Relaxed crystal structures

TmCo3B2 (P6/mmm), relaxed in PBE:
{"group": "P6/mmm", "cell": {"a": 4.969, "c": 3.001}, "sites": [["Tm", "1a", 0, 0, 0], ["Co", "3g", 0.5, 0, 0.5], ["B", "2c", "1/3", "2/3", 0]]}

TmIr4B4 (P42/n), relaxed in PBE:
{"group": "P4_2/n", "origin": 2, "cell": {"a": 7.607, "c": 3.982}, "sites": [["Tm", "2b", 0.25, 0.25, 0.75], ["Ir", "8g", 0.5892, 0.1408, 0.1354], ["B", "8g", 0.527, 0.4073, 0.1372]]}

LaIr4B4 (P42/n), no spin, relaxed in PBE:
{"group": "P4_2/n", "origin": 2, "cell": {"a": 7.741, "c": 3.979}, "sites": [["La", "2b", 0.25, 0.25, 0.75], ["Ir", "8g", 0.5912, 0.1406, 0.1434], ["B", "8g", 0.5297, 0.4086, 0.1436]]}

TmCo2Ir2B4 (P42), relaxed in PBE:
{"group": "P4_2", "cell": {"a": 7.214, "c": 3.914}, "sites": [["Tm", "2c", 0, 0.5, 0.25], ["Ir", "4d", 0.1765, 0.1106, 0.2523], ["Co", "4d", 0.6213, 0.6216, 0.9788], ["B", "4d", 0.7645, 0.1746, 0.258], ["B", "4d", 0.6793, 0.3479, 0.9776]]}

TmIr3B4 (P63/m), relaxed in PBE:
{"group": "P6_3/m", "cell": {"a": 7.691, "c": 3.519}, "sites": [["Tm", "2d", "2/3", "1/3", 0.25], ["Ir", "6h", 0.2545, 0.3265, 0.25], ["B", "6h", 0.3975, 0.9495, 0.25], ["B", "2b", 0, 0, 0]]}

TmIr3B3 (P63/m), relaxed in PBE:
{"group": "P6_3/m", "cell": {"a": 7.612, "c": 3.611}, "sites": [["Tm", "2d", "2/3", "1/3", 0.25], ["Ir", "6h", 0.2643, 0.3315, 0.25], ["B", "6h", 0.3874, 0.9472, 0.25]]}
